Relaxed structures from a DFT study of Hf in place of Ti at the 180° domain wall on (100) in tetragonal BaTiO3

They can include metastable forms and reference structures, such as a clean host or a free molecule. Learned potentials proposed many of the starting structures, and made any amorphous part.

The defect with the wall at one place (Ba36HfO108Ti35), relaxed in r2SCAN+rVV10:
180
Lattice="8.3186 0 0 0 7.8106 0 -0.0004 0 35.1627" pbc="T T T"
Ba 4.144 0.019 0.011
Ba 8.304 0.019 0.011
O 2.065 1.97 0.011
O 6.224 1.971 0.01
Ba 4.144 3.924 0.011
Ba 8.304 3.924 0.011
O 2.064 5.876 0.011
O 6.224 5.876 0.01
O 2.113 0.018 1.959
O 6.273 0.018 1.958
O 0.101 1.971 1.965
Ti 1.933 1.972 1.962
O 4.261 1.971 1.965
Ti 6.092 1.972 1.963
O 2.113 3.924 1.959
O 6.273 3.923 1.958
O 0.101 5.876 1.965
Ti 1.933 5.877 1.963
O 4.261 5.876 1.965
Ti 6.092 5.877 1.962
Ba 4.087 0.018 3.911
Ba 8.246 0.018 3.911
O 2.113 1.971 3.911
O 6.272 1.971 3.911
Ba 4.087 3.924 3.911
Ba 8.246 3.924 3.911
O 2.113 5.876 3.911
O 6.273 5.876 3.911
O 2.107 0.018 5.86
O 6.267 0.019 5.86
O 0.102 1.971 5.86
Ti 1.927 1.971 5.86
O 4.262 1.971 5.86
Ti 6.087 1.97 5.86
O 2.107 3.924 5.86
O 6.267 3.924 5.86
O 0.102 5.876 5.86
Ti 1.927 5.876 5.859
O 4.262 5.876 5.86
Ti 6.087 5.876 5.86
Ba 4.087 0.018 7.809
Ba 8.247 0.018 7.809
O 2.113 1.971 7.808
O 6.273 1.971 7.809
Ba 4.087 3.924 7.809
Ba 8.247 3.924 7.809
O 2.113 5.876 7.808
O 6.273 5.876 7.809
O 2.113 0.018 9.76
O 6.273 0.018 9.762
O 0.101 1.971 9.755
Ti 1.932 1.971 9.76
O 4.262 1.971 9.755
Ti 6.093 1.972 9.756
O 2.113 3.924 9.76
O 6.273 3.923 9.762
O 0.101 5.876 9.754
Ti 1.932 5.877 9.755
O 4.262 5.876 9.755
Ti 6.093 5.877 9.758
Ba 4.144 0.019 11.708
Ba 8.305 0.019 11.71
O 2.065 1.971 11.708
O 6.224 1.97 11.712
Ba 4.144 3.923 11.708
Ba 8.304 3.924 11.71
O 2.064 5.877 11.706
O 6.224 5.875 11.71
O 2.017 0.019 13.654
O 6.175 0.018 13.661
Ti 2.198 1.971 13.668
O 4.031 1.971 13.664
Ti 6.355 1.973 13.659
O 8.185 1.971 13.665
O 2.017 3.924 13.654
O 6.175 3.922 13.661
Ti 2.198 5.876 13.656
O 4.029 5.876 13.662
Ti 6.355 5.879 13.662
O 8.185 5.876 13.663
Ba 0.044 0.021 15.61
Ba 4.201 0.021 15.609
O 2.019 1.971 15.609
O 6.175 1.97 15.618
Ba 0.044 3.922 15.61
Ba 4.201 3.922 15.609
O 2.013 5.877 15.598
O 6.174 5.875 15.614
O 2.024 0.022 17.55
O 2.024 3.92 17.55
Ti 2.208 5.876 17.541
O 6.176 0.019 17.571
Ti 2.205 1.971 17.576
O 4.035 1.971 17.565
Ti 6.351 1.972 17.559
O 8.179 1.971 17.567
O 6.177 3.922 17.571
O 4.037 5.876 17.557
Ti 6.357 5.877 17.561
O 8.178 5.876 17.555
O 2.006 5.876 19.45
Ba 0.011 0.035 19.509
Ba 4.216 0.024 19.515
O 2.03 1.971 19.517
O 6.175 1.971 19.528
Ba 0.011 3.907 19.509
Ba 4.216 3.918 19.515
O 6.195 5.876 19.526
O 6.192 0.018 21.493
O 1.991 0.088 21.492
Ti 2.218 1.971 21.493
O 4.046 1.971 21.493
Ti 6.353 1.971 21.493
O 8.17 1.971 21.493
O 1.991 3.854 21.492
O 6.192 3.923 21.493
Hf 2.102 5.876 21.493
O 4.147 5.876 21.493
Ti 6.284 5.877 21.492
O 8.208 5.876 21.493
Ba 0.01 0.035 23.476
Ba 4.216 0.024 23.47
O 2.03 1.971 23.468
O 6.175 1.971 23.457
Ba 0.01 3.908 23.476
Ba 4.216 3.919 23.47
O 2.005 5.876 23.535
O 6.195 5.876 23.46
O 2.024 0.022 25.435
O 6.176 0.019 25.414
Ti 2.205 1.973 25.41
O 4.034 1.971 25.42
Ti 6.35 1.972 25.427
O 8.179 1.971 25.419
O 2.024 3.919 25.435
O 6.176 3.922 25.414
Ti 2.207 5.878 25.445
O 4.036 5.876 25.429
Ti 6.357 5.878 25.423
O 8.178 5.876 25.431
Ba 0.044 0.021 27.375
Ba 4.201 0.021 27.376
O 2.018 1.97 27.376
O 6.174 1.97 27.368
Ba 0.044 3.922 27.375
Ba 4.201 3.922 27.376
O 2.011 5.875 27.387
O 6.173 5.875 27.372
O 2.022 0.018 29.327
O 6.181 0.018 29.321
Ti 2.202 1.973 29.318
O 4.029 1.971 29.324
Ti 6.359 1.974 29.326
O 8.184 1.971 29.322
O 2.022 3.923 29.327
O 6.18 3.922 29.321
Ti 2.202 5.878 29.33
O 4.028 5.876 29.326
Ti 6.359 5.879 29.322
O 8.184 5.876 29.324
Ba 0.042 0.019 31.273
Ba 4.201 0.02 31.273
O 2.016 1.97 31.274
O 6.176 1.97 31.27
Ba 0.042 3.924 31.273
Ba 4.201 3.924 31.273
O 2.014 5.876 31.275
O 6.175 5.876 31.272
O 2.016 0.018 33.226
O 6.175 0.018 33.225
Ti 2.196 1.972 33.219
O 4.028 1.971 33.219
Ti 6.355 1.972 33.223
O 8.186 1.971 33.219
O 2.016 3.923 33.226
O 6.175 3.923 33.225
Ti 2.196 5.878 33.223
O 4.027 5.876 33.22
Ti 6.355 5.877 33.22
O 8.186 5.876 33.219

The defect with the wall at one place (Ba36HfO108Ti35), relaxed in r2SCAN+rVV10:
180
Lattice="8.3186 0 0 0 7.8106 0 -0.0004 0 35.1627" pbc="T T T"
O 2.113 0.018 1.931
O 6.272 0.019 1.937
O 0.098 1.971 1.941
Ti 1.931 1.973 1.944
O 4.262 1.972 1.942
Ti 6.093 1.972 1.935
O 2.112 3.923 1.932
O 6.273 3.923 1.937
O 0.1 5.877 1.939
Ti 1.931 5.878 1.932
O 4.262 5.876 1.94
Ti 6.093 5.877 1.939
Ba 4.085 0.021 3.887
Ba 8.247 0.021 3.886
O 2.11 1.971 3.886
O 6.272 1.972 3.894
Ba 4.085 3.922 3.887
Ba 8.247 3.922 3.885
O 2.116 5.877 3.875
O 6.273 5.877 3.89
O 2.105 0.023 5.827
O 6.271 0.02 5.848
O 0.094 1.972 5.842
O 4.268 1.972 5.844
Ti 6.096 1.97 5.836
O 2.105 3.921 5.828
O 6.271 3.923 5.848
O 0.093 5.877 5.833
Ti 1.921 5.876 5.817
O 4.269 5.877 5.832
Ti 6.09 5.876 5.838
Ti 1.923 1.971 5.852
O 2.123 5.877 7.727
Ba 4.118 0.035 7.786
Ba 8.231 0.024 7.792
O 2.098 1.972 7.795
O 6.273 1.971 7.805
Ba 4.118 3.908 7.786
Ba 8.231 3.918 7.792
O 6.252 5.876 7.803
O 6.255 0.018 9.769
O 2.138 0.089 9.77
O 0.083 1.971 9.77
Ti 1.911 1.972 9.769
O 4.278 1.971 9.769
Ti 6.094 1.973 9.769
O 2.138 3.855 9.77
O 6.256 3.923 9.769
Hf 2.027 5.877 9.769
O 4.239 5.877 9.769
Ti 6.164 5.878 9.769
O 8.3 5.877 9.77
Ba 8.231 0.024 11.746
O 2.1 1.972 11.745
O 6.272 1.97 11.734
Ba 8.231 3.919 11.746
O 6.252 5.875 11.736
Ba 4.119 0.036 11.753
Ba 4.119 3.908 11.753
O 2.123 5.878 11.812
O 2.104 0.024 13.712
O 6.271 0.018 13.691
O 0.094 1.971 13.696
Ti 1.923 1.97 13.686
O 4.269 1.971 13.695
Ti 6.097 1.975 13.704
O 2.105 3.922 13.712
O 6.271 3.921 13.691
O 0.093 5.876 13.706
Ti 1.921 5.875 13.721
O 4.269 5.877 13.708
Ti 6.09 5.88 13.7
O 6.273 1.97 15.644
O 6.274 5.875 15.649
Ba 4.084 0.022 15.651
Ba 8.247 0.021 15.652
O 2.111 1.973 15.653
Ba 4.084 3.923 15.651
Ba 8.246 3.922 15.653
O 2.117 5.878 15.664
O 2.106 0.02 17.604
O 6.267 0.019 17.598
O 0.1 1.972 17.6
Ti 1.927 1.971 17.594
O 4.263 1.971 17.598
Ti 6.088 1.973 17.603
O 2.107 3.925 17.604
O 6.266 3.922 17.598
O 0.101 5.877 17.602
Ti 1.927 5.876 17.605
O 4.263 5.877 17.601
Ti 6.087 5.878 17.598
Ba 4.086 0.019 19.55
Ba 8.246 0.019 19.55
O 6.271 1.971 19.547
Ba 4.086 3.924 19.55
Ba 8.246 3.924 19.55
O 6.272 5.876 19.548
O 2.113 1.972 19.55
O 2.114 5.877 19.552
O 2.113 0.018 21.503
O 6.273 0.019 21.501
O 0.1 1.972 21.495
Ti 1.932 1.973 21.495
O 4.261 1.971 21.496
Ti 6.092 1.971 21.499
O 2.113 3.924 21.503
O 6.272 3.924 21.501
O 0.101 5.877 21.496
Ti 1.932 5.878 21.499
O 4.261 5.877 21.496
Ti 6.092 5.877 21.497
Ba 4.144 0.019 23.45
Ba 8.304 0.02 23.45
O 6.224 1.971 23.45
Ba 4.144 3.925 23.45
Ba 8.304 3.925 23.45
O 6.224 5.876 23.45
O 2.064 1.971 23.45
O 2.065 5.876 23.451
O 2.016 0.018 25.398
O 6.175 0.018 25.398
Ti 2.197 1.973 25.401
O 4.028 1.972 25.404
Ti 6.355 1.973 25.402
O 8.186 1.972 25.404
O 2.016 3.923 25.398
O 6.175 3.923 25.398
Ti 2.196 5.878 25.402
O 4.028 5.877 25.404
Ti 6.356 5.879 25.401
O 8.187 5.877 25.404
Ba 0.042 0.02 27.35
Ba 4.201 0.02 27.35
Ba 0.042 3.925 27.35
Ba 4.201 3.925 27.35
O 2.016 1.971 27.351
O 6.175 1.97 27.351
O 2.016 5.876 27.351
O 6.175 5.875 27.351
O 2.021 0.018 29.299
O 6.181 0.017 29.3
Ti 2.201 1.974 29.3
O 4.027 1.971 29.299
Ti 6.36 1.975 29.299
O 8.185 1.971 29.299
O 2.022 3.923 29.299
O 6.181 3.922 29.3
Ti 2.201 5.879 29.299
O 4.027 5.877 29.299
Ti 6.36 5.881 29.299
O 8.186 5.877 29.299
Ba 0.042 0.02 31.248
Ba 4.201 0.02 31.248
O 2.015 1.97 31.248
O 6.174 1.97 31.249
Ba 0.042 3.925 31.248
Ba 4.201 3.925 31.248
O 2.015 5.876 31.247
O 6.175 5.875 31.248
O 2.015 0.018 33.2
O 6.175 0.019 33.201
Ti 2.196 1.973 33.199
O 4.028 1.971 33.195
Ti 6.354 1.973 33.195
O 8.185 1.972 33.194
O 2.016 3.923 33.2
O 6.173 3.923 33.202
Ti 2.196 5.879 33.195
O 4.028 5.877 33.194
Ti 6.355 5.878 33.197
O 8.186 5.876 33.194
Ba 4.143 0.02 35.149
Ba 8.303 0.02 35.147
O 2.063 1.971 35.148
Ba 4.142 3.925 35.149
Ba 8.303 3.924 35.148
O 2.064 5.876 35.146
O 6.223 5.877 35.15
O 6.223 1.971 35.151

The defect with the wall at one place (Ba36HfO108Ti35), relaxed in r2SCAN+rVV10:
180
Lattice="8.3186 0 0 0 7.8106 0 -0.0004 0 35.1627" pbc="T T T"
Ba 4.145 0.02 0.001
Ba 8.305 0.02 0.001
O 2.066 1.971 0.001
O 6.225 1.972 0.001
Ba 4.145 3.925 0.001
Ba 8.305 3.925 0.001
O 2.066 5.877 0.001
O 6.225 5.877 0.001
O 2.114 0.019 1.95
O 6.274 0.019 1.949
O 2.114 3.925 1.949
O 6.274 3.924 1.95
O 0.102 1.972 1.956
Ti 1.933 1.973 1.954
O 4.262 1.972 1.956
Ti 6.093 1.973 1.953
O 0.102 5.877 1.956
Ti 1.934 5.878 1.953
O 4.262 5.877 1.956
Ti 6.093 5.878 1.953
Ba 4.087 0.02 3.901
Ba 8.248 0.02 3.901
O 2.114 1.972 3.902
O 6.273 1.972 3.903
Ba 4.087 3.925 3.902
Ba 8.248 3.924 3.901
O 2.114 5.877 3.902
O 6.274 5.877 3.902
O 2.108 0.019 5.85
Ti 6.089 1.972 5.849
Ti 1.928 5.877 5.849
O 6.268 0.02 5.852
O 0.102 1.972 5.851
Ti 1.928 1.972 5.854
O 4.263 1.972 5.851
O 2.108 3.925 5.85
O 6.268 3.925 5.851
O 0.103 5.877 5.851
O 4.263 5.878 5.851
Ti 6.088 5.877 5.851
Ba 4.087 0.02 7.8
Ba 8.248 0.02 7.8
O 2.113 1.972 7.798
O 6.274 1.972 7.802
Ba 4.087 3.924 7.8
Ba 8.248 3.924 7.8
O 2.115 5.878 7.797
O 6.274 5.877 7.801
O 2.113 0.019 9.749
O 0.1 1.972 9.749
O 4.264 1.972 9.746
Ti 6.095 1.973 9.745
O 2.113 3.925 9.749
O 0.1 5.877 9.745
Ti 1.931 5.877 9.743
O 4.264 5.877 9.745
Ti 6.095 5.878 9.749
O 6.275 0.02 9.756
Ti 1.933 1.972 9.756
O 6.275 3.923 9.756
Ba 4.144 0.022 11.698
Ba 8.306 0.021 11.703
O 2.069 1.973 11.698
O 6.224 1.971 11.709
Ba 4.144 3.922 11.698
Ba 8.306 3.924 11.703
O 2.066 5.878 11.688
O 6.224 5.876 11.705
O 2.019 0.024 13.64
O 2.019 3.921 13.64
Ti 2.205 5.877 13.634
O 6.172 0.019 13.661
Ti 2.202 1.971 13.67
O 4.037 1.972 13.661
Ti 6.346 1.974 13.652
O 8.181 1.972 13.663
O 6.172 3.923 13.661
O 4.039 5.877 13.652
Ti 6.353 5.879 13.655
O 8.18 5.877 13.651
O 2.01 5.878 15.544
Ba 0.011 0.036 15.602
Ba 4.217 0.025 15.609
O 2.033 1.973 15.611
O 6.177 1.971 15.622
Ba 0.011 3.909 15.602
Ba 4.217 3.919 15.609
O 6.197 5.876 15.621
O 6.193 0.019 17.587
O 1.992 0.089 17.586
Ti 2.22 1.972 17.588
O 4.047 1.972 17.587
Ti 6.355 1.973 17.587
O 8.172 1.972 17.587
O 1.993 3.855 17.586
O 6.194 3.924 17.587
Hf 2.103 5.878 17.587
O 4.149 5.878 17.587
Ti 6.285 5.878 17.586
O 8.211 5.877 17.587
Ba 0.012 0.036 19.57
Ba 4.218 0.025 19.564
O 2.032 1.972 19.562
O 6.177 1.972 19.552
Ba 0.012 3.909 19.57
Ba 4.218 3.92 19.564
O 2.007 5.877 19.63
O 6.197 5.877 19.554
O 2.026 0.023 21.529
O 6.178 0.021 21.509
Ti 2.207 1.973 21.504
O 4.036 1.972 21.514
Ti 6.353 1.972 21.521
O 8.181 1.972 21.513
O 2.026 3.92 21.529
O 6.178 3.924 21.509
Ti 2.209 5.878 21.539
O 4.037 5.877 21.523
Ti 6.359 5.878 21.518
O 8.18 5.877 21.525
Ba 0.046 0.022 23.469
Ba 4.203 0.022 23.47
O 2.02 1.972 23.471
O 6.176 1.972 23.462
Ba 0.046 3.923 23.469
Ba 4.202 3.923 23.47
O 2.013 5.877 23.481
O 6.175 5.877 23.466
O 2.024 0.019 25.421
O 6.183 0.02 25.415
Ti 2.204 1.973 25.412
O 4.031 1.972 25.417
Ti 6.361 1.973 25.421
O 8.186 1.972 25.416
O 2.024 3.924 25.421
O 6.183 3.923 25.415
Ti 2.204 5.878 25.423
O 4.029 5.878 25.419
Ti 6.361 5.879 25.416
O 8.186 5.877 25.419
Ba 0.045 0.021 27.367
Ba 4.203 0.021 27.366
O 2.016 1.972 27.368
O 6.176 1.971 27.364
Ba 0.045 3.925 27.367
Ba 4.203 3.925 27.366
O 2.015 5.877 27.369
O 6.175 5.876 27.365
O 2.023 0.019 29.316
O 6.182 0.019 29.315
Ti 2.203 1.974 29.312
O 4.029 1.972 29.314
Ti 6.361 1.975 29.317
O 8.187 1.972 29.315
O 2.023 3.924 29.316
O 6.182 3.923 29.315
Ti 2.203 5.879 29.316
O 4.028 5.877 29.315
Ti 6.361 5.88 29.314
O 8.187 5.877 29.315
Ba 0.044 0.02 31.264
Ba 4.202 0.02 31.264
O 2.017 1.972 31.264
O 6.176 1.971 31.263
Ba 0.044 3.925 31.264
Ba 4.202 3.925 31.264
O 2.017 5.877 31.264
O 6.176 5.877 31.263
O 2.017 0.019 33.216
O 6.176 0.019 33.216
Ti 2.197 1.973 33.212
O 4.029 1.972 33.21
Ti 6.356 1.973 33.213
O 8.188 1.972 33.21
O 2.017 3.924 33.217
O 6.176 3.924 33.216
Ti 2.197 5.879 33.212
O 4.029 5.877 33.21
Ti 6.356 5.878 33.212
O 8.188 5.878 33.21

The defect with the wall at one place (Ba36HfO108Ti35), relaxed in r2SCAN+rVV10:
180
Lattice="8.3186 0 0 0 7.8106 0 -0.0004 0 35.1627" pbc="T T T"
Ba 4.146 0.02 0.002
Ba 8.306 0.02 0.002
O 2.066 1.971 0.002
O 6.226 1.972 0.002
Ba 4.146 3.925 0.002
Ba 8.306 3.925 0.002
O 2.066 5.877 0.002
O 6.226 5.877 0.002
O 2.115 0.019 1.95
O 6.274 0.019 1.95
O 2.115 3.925 1.95
O 6.274 3.924 1.95
O 0.103 1.972 1.956
Ti 1.934 1.973 1.955
O 4.263 1.972 1.956
Ti 6.094 1.973 1.954
O 0.103 5.877 1.956
Ti 1.934 5.878 1.953
O 4.263 5.877 1.956
Ti 6.094 5.878 1.954
Ba 4.088 0.02 3.902
Ba 8.248 0.02 3.902
O 2.115 1.972 3.902
O 6.274 1.972 3.903
Ba 4.088 3.925 3.902
Ba 8.248 3.925 3.902
O 2.115 5.877 3.902
O 6.274 5.877 3.903
Ti 1.929 5.877 5.85
O 2.108 0.019 5.85
O 6.268 0.02 5.852
O 0.103 1.972 5.852
Ti 1.929 1.972 5.854
O 4.264 1.972 5.851
Ti 6.089 1.971 5.85
O 2.108 3.925 5.85
O 6.268 3.925 5.852
O 0.103 5.877 5.851
O 4.264 5.877 5.851
Ti 6.089 5.877 5.852
Ba 4.087 0.02 7.8
Ba 8.247 0.02 7.8
O 2.116 1.972 7.799
O 6.274 1.972 7.803
Ba 4.087 3.924 7.8
Ba 8.247 3.924 7.8
O 2.117 5.878 7.798
O 6.276 5.877 7.801
O 2.108 0.02 9.746
O 0.101 1.972 9.749
Ti 6.089 1.973 9.747
O 2.108 3.925 9.746
O 0.102 5.877 9.748
Ti 1.927 5.877 9.743
O 4.266 5.877 9.748
Ti 6.09 5.878 9.75
O 6.269 0.02 9.752
Ti 1.929 1.972 9.756
O 4.264 1.972 9.751
O 6.268 3.923 9.752
Ba 4.086 0.02 11.698
Ba 8.249 0.024 11.698
O 2.111 1.973 11.695
O 6.273 1.971 11.705
Ba 4.086 3.925 11.698
Ba 8.249 3.92 11.698
O 2.118 5.878 11.686
O 6.277 5.876 11.702
O 2.11 0.023 13.64
O 4.263 1.972 13.648
Ti 6.094 1.974 13.647
O 2.11 3.923 13.64
O 0.092 5.877 13.641
Ti 1.922 5.876 13.627
O 4.276 5.877 13.645
Ti 6.102 5.879 13.648
O 6.274 0.021 13.662
O 0.098 1.972 13.656
Ti 1.933 1.971 13.665
O 6.274 3.921 13.662
O 2.094 5.878 15.539
Ba 4.156 0.027 15.599
Ba 8.27 0.035 15.606
O 2.08 1.973 15.606
O 6.22 1.971 15.618
Ba 4.157 3.918 15.599
Ba 8.269 3.909 15.606
O 6.244 5.876 15.617
O 6.188 0.019 17.583
O 1.994 0.09 17.58
Ti 2.219 1.972 17.588
O 4.051 1.972 17.588
Ti 6.347 1.973 17.587
O 8.17 1.972 17.589
O 1.993 3.854 17.58
O 6.188 3.924 17.582
Hf 2.083 5.877 17.583
O 4.161 5.877 17.587
Ti 6.257 5.878 17.582
O 8.222 5.877 17.583
Ba 0.009 0.035 19.567
Ba 4.215 0.024 19.563
O 2.033 1.972 19.559
O 6.176 1.972 19.551
Ba 0.009 3.91 19.567
Ba 4.215 3.921 19.563
O 2.018 5.877 19.628
O 6.202 5.877 19.551
O 2.025 0.023 21.527
O 6.178 0.02 21.507
Ti 2.206 1.973 21.505
O 4.035 1.972 21.513
Ti 6.353 1.972 21.52
O 8.181 1.972 21.511
O 2.025 3.921 21.527
O 6.178 3.924 21.507
Ti 2.21 5.878 21.538
O 4.039 5.877 21.524
Ti 6.36 5.878 21.517
O 8.181 5.877 21.523
Ba 0.046 0.022 23.468
Ba 4.203 0.022 23.469
O 2.019 1.972 23.469
O 6.176 1.972 23.461
Ba 0.046 3.923 23.468
Ba 4.203 3.923 23.469
O 2.013 5.877 23.481
O 6.176 5.877 23.465
O 2.025 0.019 25.42
O 6.183 0.02 25.414
Ti 2.204 1.973 25.412
O 4.031 1.972 25.417
Ti 6.362 1.973 25.42
O 8.187 1.972 25.416
O 2.024 3.924 25.42
O 6.183 3.923 25.414
Ti 2.204 5.878 25.423
O 4.03 5.877 25.419
Ti 6.362 5.879 25.416
O 8.186 5.877 25.418
Ba 0.045 0.021 27.366
Ba 4.204 0.021 27.366
O 2.017 1.971 27.367
O 6.177 1.971 27.364
Ba 0.045 3.925 27.366
Ba 4.204 3.925 27.366
O 2.015 5.877 27.369
O 6.176 5.877 27.365
O 2.024 0.019 29.316
O 6.183 0.019 29.314
Ti 2.203 1.974 29.313
O 4.029 1.972 29.314
Ti 6.362 1.975 29.317
O 8.187 1.972 29.315
O 2.024 3.924 29.316
O 6.183 3.923 29.314
Ti 2.203 5.879 29.316
O 4.029 5.877 29.315
Ti 6.362 5.88 29.314
O 8.187 5.877 29.315
Ba 0.044 0.02 31.264
Ba 4.203 0.02 31.264
O 2.018 1.971 31.264
O 6.177 1.971 31.263
Ba 0.044 3.925 31.264
Ba 4.203 3.925 31.264
O 2.017 5.877 31.264
O 6.177 5.877 31.263
O 2.017 0.019 33.217
O 6.177 0.019 33.216
Ti 2.198 1.974 33.212
O 4.03 1.972 33.21
Ti 6.357 1.973 33.213
O 8.188 1.972 33.21
O 2.018 3.924 33.217
O 6.176 3.924 33.216
Ti 2.198 5.879 33.213
O 4.029 5.878 33.21
Ti 6.357 5.878 33.212
O 8.188 5.877 33.21

The defect with the wall at one place (Ba36HfO108Ti35), relaxed in r2SCAN+rVV10:
180
Lattice="8.3186 0 0 0 7.8106 0 -0.0004 0 35.1627" pbc="T T T"
Ba 4.144 0.02 0.002
Ba 8.304 0.02 0.002
O 2.064 1.972 0.002
O 6.224 1.972 0.002
Ba 4.144 3.925 0.002
Ba 8.304 3.925 0.002
O 2.064 5.877 0.002
O 6.224 5.877 0.002
O 2.113 0.019 1.95
O 6.272 0.019 1.951
O 0.101 1.972 1.957
Ti 1.932 1.973 1.955
O 4.261 1.972 1.957
Ti 6.092 1.973 1.954
O 2.113 3.924 1.951
O 6.273 3.924 1.95
O 0.101 5.877 1.957
Ti 1.932 5.878 1.954
O 4.261 5.877 1.957
Ti 6.092 5.878 1.954
Ba 4.086 0.02 3.902
Ba 8.246 0.02 3.902
O 2.113 1.972 3.903
O 6.272 1.972 3.904
Ba 4.086 3.925 3.902
Ba 8.247 3.924 3.902
O 2.113 5.877 3.903
O 6.273 5.877 3.903
O 2.107 0.019 5.851
O 6.266 0.02 5.852
O 0.101 1.972 5.852
Ti 1.927 1.972 5.855
O 4.262 1.972 5.852
Ti 6.087 1.972 5.85
O 2.107 3.925 5.851
O 6.267 3.924 5.852
O 0.102 5.877 5.852
Ti 1.927 5.877 5.85
O 4.262 5.878 5.852
Ti 6.087 5.877 5.852
Ba 4.085 0.02 7.8
Ba 8.246 0.02 7.8
O 2.114 1.972 7.799
O 6.273 1.972 7.803
Ba 4.085 3.924 7.8
Ba 8.246 3.924 7.8
O 2.115 5.878 7.798
O 6.274 5.877 7.802
O 2.106 0.02 9.746
O 0.1 1.972 9.75
Ti 6.088 1.973 9.746
O 2.106 3.925 9.746
O 0.101 5.877 9.748
Ti 1.927 5.877 9.744
O 4.263 5.877 9.749
O 6.266 0.02 9.752
Ti 1.927 1.972 9.756
O 4.263 1.972 9.751
O 6.266 3.923 9.752
Ti 6.088 5.878 9.75
Ba 4.085 0.022 11.699
Ba 8.246 0.022 11.697
O 2.111 1.973 11.697
O 6.274 1.971 11.706
Ba 4.085 3.923 11.699
Ba 8.246 3.923 11.697
O 2.117 5.878 11.686
O 6.273 5.876 11.702
O 2.106 0.024 13.639
Ti 6.097 1.974 13.646
O 2.106 3.922 13.639
O 0.092 5.877 13.643
Ti 1.921 5.876 13.628
O 4.269 5.877 13.644
Ti 6.09 5.879 13.649
O 6.271 0.019 13.66
O 0.096 1.972 13.653
Ti 1.925 1.971 13.663
O 4.269 1.972 13.655
O 6.271 3.923 13.66
O 2.113 5.878 15.539
Ba 4.122 0.035 15.599
Ba 8.235 0.024 15.603
O 2.098 1.973 15.606
O 6.273 1.971 15.616
Ba 4.122 3.91 15.599
Ba 8.235 3.92 15.603
O 6.248 5.876 15.616
O 6.261 0.019 17.584
O 2.138 0.09 17.586
O 0.08 1.972 17.578
Ti 1.913 1.972 17.579
O 4.28 1.972 17.577
Ti 6.103 1.973 17.58
O 2.138 3.854 17.586
O 6.261 3.924 17.584
Hf 2.047 5.878 17.583
O 4.227 5.877 17.584
Ti 6.192 5.878 17.583
O 8.289 5.877 17.58
O 6.23 1.972 19.549
O 6.205 5.877 19.55
Ba 4.18 0.035 19.56
Ba 8.293 0.027 19.567
O 2.05 1.972 19.56
Ba 4.18 3.91 19.56
Ba 8.293 3.918 19.567
O 2.037 5.877 19.627
O 2.021 0.022 21.527
O 6.175 0.022 21.505
Ti 2.198 1.973 21.502
O 4.033 1.972 21.511
Ti 6.356 1.972 21.52
O 8.187 1.972 21.518
O 2.021 3.922 21.526
O 6.175 3.922 21.505
Ti 2.208 5.878 21.539
O 4.039 5.878 21.526
Ti 6.348 5.878 21.518
O 8.174 5.877 21.522
Ba 0.044 0.02 23.468
Ba 4.201 0.024 23.468
O 2.02 1.972 23.471
O 6.177 1.972 23.461
Ba 0.044 3.925 23.468
Ba 4.201 3.921 23.468
O 2.012 5.877 23.481
O 6.173 5.877 23.465
O 2.023 0.019 25.421
O 6.181 0.02 25.415
Ti 2.202 1.973 25.411
O 4.029 1.972 25.417
Ti 6.36 1.973 25.421
O 8.185 1.972 25.416
O 2.023 3.924 25.421
O 6.181 3.923 25.415
Ti 2.203 5.878 25.423
O 4.029 5.877 25.419
Ti 6.359 5.878 25.417
O 8.184 5.877 25.419
Ba 0.044 0.021 27.367
Ba 4.202 0.021 27.366
O 2.015 1.971 27.368
O 6.175 1.971 27.364
Ba 0.044 3.925 27.367
Ba 4.202 3.925 27.366
O 2.014 5.877 27.37
O 6.174 5.876 27.365
O 2.022 0.019 29.317
O 6.181 0.019 29.315
Ti 2.202 1.974 29.312
O 4.028 1.972 29.315
Ti 6.36 1.974 29.317
O 8.185 1.972 29.315
O 2.022 3.924 29.317
O 6.181 3.923 29.315
Ti 2.202 5.879 29.317
O 4.027 5.877 29.316
Ti 6.36 5.88 29.315
O 8.186 5.877 29.315
Ba 0.043 0.021 31.265
Ba 4.201 0.021 31.264
O 2.016 1.971 31.265
O 6.175 1.971 31.263
Ba 0.043 3.925 31.264
Ba 4.201 3.925 31.264
O 2.016 5.877 31.265
O 6.175 5.877 31.264
O 2.016 0.019 33.217
O 6.175 0.019 33.217
Ti 2.196 1.974 33.212
O 4.028 1.972 33.211
Ti 6.355 1.973 33.213
O 8.186 1.972 33.211
O 2.016 3.924 33.217
O 6.175 3.924 33.217
Ti 2.196 5.879 33.213
O 4.028 5.878 33.211
Ti 6.355 5.878 33.213
O 8.187 5.877 33.211
